Relaxed structures: P-421m BaS3(001) on I4/mmm Cs2HgO2(001)

2 cells of BaS3(001) on 5 of Cs2HgO2(001), with [110] along [2-10]; the film is strained by +0.3% and +0.3% in the plane and +0.0% along its normal. The learned potential PET-MAD placed the film on the substrate, for up to three pairs of terminations. DFT then relaxed up to 6 Å on each side of the interface, with the rest of the substrate held and the rest of the film rigid, and the same atoms of each slab alone.

The interface (20 Ba, 30 Cs, 15 Hg, 30 O and 60 S atoms), relaxed in r2SCAN+rVV10:
155
Lattice="4.3577 8.7154 0 -8.7154 4.3577 0 0 0 57.6" pbc="T T F"
Cs -2.174 2.185 7.182
Cs -6.531 6.543 7.182
Cs -2.174 6.543 7.182
Cs 2.184 6.543 7.182
Cs -2.174 10.9 7.182
O -8.707 4.367 7.74
O -4.349 4.367 7.74
O 0.009 4.367 7.74
O -4.349 8.725 7.74
O 0.009 8.724 7.74
Hg -8.711 4.362 9.705
Hg -4.354 4.362 9.705
Hg 0.004 4.362 9.705
Hg -4.354 8.72 9.705
Hg 0.004 8.72 9.705
O 0 0 11.673
O -4.358 4.358 11.673
O 0 4.358 11.673
O -4.358 8.715 11.673
O 0 8.715 11.673
Cs -2.179 2.179 12.087
Cs -6.537 6.536 12.087
Cs -2.179 6.537 12.087
Cs 2.179 6.537 12.087
Cs -2.179 10.894 12.087
Cs 0 0 14.583
Cs -4.358 4.358 14.583
Cs 0 4.358 14.583
Cs -4.358 8.715 14.583
Cs 0 8.715 14.583
O -2.179 2.179 14.996
O -6.537 6.536 14.996
O -2.179 6.537 14.996
O 2.179 6.537 14.996
O -2.179 10.894 14.996
Hg -2.179 2.179 16.98
Hg -6.537 6.536 16.98
Hg -2.179 6.537 16.98
Hg 2.179 6.537 16.98
Hg -2.179 10.894 16.98
O -2.179 2.179 18.963
O -6.537 6.536 18.963
O -2.179 6.537 18.963
O 2.179 6.537 18.963
O -2.179 10.894 18.963
Cs 0 0 19.376
Cs -4.358 4.358 19.376
Cs 0 4.358 19.376
Cs -4.358 8.715 19.376
Cs 0 8.715 19.376
Cs -2.179 2.179 21.872
Cs -6.537 6.536 21.872
Cs -2.179 6.537 21.872
Cs 2.179 6.537 21.872
Cs -2.179 10.894 21.872
O 0 0 22.299
O -4.355 4.359 22.251
O 0.002 4.358 22.268
O -4.356 8.718 22.252
O 0.001 8.718 22.299
Hg -0.012 4.349 24.237
Hg -4.385 4.355 24.218
Hg -4.348 8.703 24.22
Hg -0.003 0.002 24.27
Hg -0.017 8.701 24.269
O -0.003 0.002 26.227
O -0.026 4.341 26.192
O -4.412 4.355 26.172
O -4.345 8.682 26.174
O -0.039 8.683 26.226
Cs -6.54 6.544 26.739
Cs -2.212 6.494 26.74
Cs -2.238 2.205 26.785
Cs 2.19 6.477 26.771
Cs -2.202 10.881 26.804
S 0.22 10.394 29.947
S -2.591 4.754 29.964
S -6.282 8.291 29.964
S -4.716 11.357 29.951
S -3.372 3.215 31.134
S -5.491 9.823 31.135
Ba -0.08 4.34 31.815
Ba -4.437 6.521 31.815
Ba 2.107 8.694 31.813
Ba -2.249 10.873 31.838
S -7.698 5.431 32.647
S -1.171 7.605 32.648
S -0.578 1.868 33.743
S 0.426 6.81 33.741
S -6.107 4.639 33.751
S -2.762 8.395 33.753
S -2.565 4.812 34.03
S -6.304 8.223 34.03
S 0.23 10.387 34.041
S -4.738 11.362 34.041
S -3.346 3.245 35.158
S -5.521 9.789 35.157
Ba -0.076 4.34 35.99
Ba -4.434 6.516 35.992
Ba 2.103 8.695 35.992
Ba -2.255 10.877 35.99
S -7.703 5.429 36.861
S -1.166 7.608 36.861
S -0.542 1.876 37.974
S -6.146 4.623 37.976
S 0.39 6.802 37.976
S -2.721 8.413 37.974
S -2.539 4.805 38.167
S -6.331 8.227 38.167
S 0.205 10.405 38.167
S -4.718 11.341 38.167
S -3.346 3.246 39.28
S -5.525 9.783 39.28
Ba -0.076 4.34 40.152
Ba -4.434 6.516 40.154
Ba 2.103 8.695 40.154
Ba -2.255 10.877 40.152
S -7.703 5.429 41.023
S -1.166 7.608 41.023
S -0.542 1.876 42.136
S -6.146 4.623 42.138
S 0.39 6.802 42.138
S -2.721 8.413 42.136
S -2.539 4.805 42.33
S -6.331 8.227 42.329
S 0.205 10.405 42.329
S -4.718 11.341 42.33
S -3.346 3.246 43.442
S -5.525 9.783 43.442
Ba -0.076 4.34 44.315
Ba -4.434 6.516 44.316
Ba 2.103 8.695 44.316
Ba -2.255 10.877 44.315
S -7.704 5.43 45.175
S -1.168 7.609 45.175
S -0.564 1.856 46.284
S -6.129 4.639 46.286
S 0.407 6.818 46.286
S -2.743 8.393 46.284
S -2.565 4.816 46.549
S -4.743 11.352 46.549
S -6.309 8.211 46.552
S 0.227 10.39 46.552
S -3.347 3.246 47.651
S -5.526 9.782 47.651
Ba -0.075 4.344 48.514
Ba -4.438 6.517 48.52
Ba 2.099 8.696 48.52
Ba -2.254 10.88 48.514
S -7.706 5.429 49.2
S -1.17 7.608 49.2
S -0.523 1.842 50.365
S -6.175 4.663 50.371
S 0.361 6.842 50.371
S -2.702 8.378 50.365

The strained slab of P-421m BaS3(001) alone (20 Ba and 60 S atoms), relaxed in r2SCAN+rVV10:
80
Lattice="4.3577 8.7154 0 -8.7154 4.3577 0 0 0 33.6" pbc="T T F"
S -2.581 4.774 6.622
S -6.295 8.245 6.619
S 0.242 10.424 6.619
S -4.76 11.31 6.622
S -3.35 3.24 7.802
S -5.529 9.777 7.802
Ba -0.078 4.334 8.428
Ba -4.437 6.514 8.425
Ba 2.1 8.693 8.425
Ba -2.257 10.87 8.428
S -7.706 5.424 9.3
S -1.169 7.603 9.3
S -0.562 1.85 10.402
S -6.133 4.638 10.4
S 0.404 6.817 10.4
S -2.741 8.386 10.402
S -2.566 4.811 10.691
S -6.309 8.211 10.693
S 0.228 10.39 10.693
S -4.745 11.348 10.691
S -3.348 3.244 11.814
S -5.526 9.78 11.814
Ba -0.079 4.334 12.637
Ba -4.437 6.51 12.639
Ba 2.099 8.688 12.639
Ba -2.258 10.871 12.637
S -7.706 5.423 13.508
S -1.169 7.602 13.508
S -0.546 1.87 14.621
S -6.149 4.617 14.623
S 0.387 6.796 14.623
S -2.724 8.407 14.621
S -2.542 4.798 14.815
S -6.335 8.22 14.814
S 0.202 10.399 14.814
S -4.721 11.335 14.815
S -3.349 3.24 15.927
S -5.528 9.777 15.927
Ba -0.079 4.334 16.8
Ba -4.437 6.51 16.801
Ba 2.099 8.688 16.801
Ba -2.258 10.871 16.8
S -7.706 5.423 17.671
S -1.169 7.602 17.671
S -0.546 1.87 18.784
S -6.149 4.617 18.786
S 0.387 6.796 18.786
S -2.724 8.407 18.784
S -2.542 4.798 18.977
S -6.335 8.22 18.977
S 0.202 10.399 18.977
S -4.721 11.335 18.977
S -3.349 3.24 20.09
S -5.528 9.777 20.09
Ba -0.079 4.334 20.962
Ba -4.437 6.51 20.964
Ba 2.099 8.688 20.964
Ba -2.258 10.871 20.962
S -7.708 5.424 21.822
S -1.171 7.603 21.822
S -0.567 1.85 22.931
S -6.132 4.633 22.934
S 0.404 6.812 22.934
S -2.746 8.386 22.931
S -2.568 4.81 23.196
S -6.312 8.205 23.2
S 0.224 10.384 23.2
S -4.747 11.346 23.196
S -3.35 3.239 24.298
S -5.529 9.776 24.298
Ba -0.078 4.338 25.162
Ba -4.441 6.511 25.168
Ba 2.095 8.69 25.168
Ba -2.257 10.874 25.162
S -7.709 5.423 25.847
S -1.173 7.602 25.847
S -0.526 1.836 27.013
S -6.178 4.657 27.018
S 0.358 6.835 27.018
S -2.705 8.372 27.013
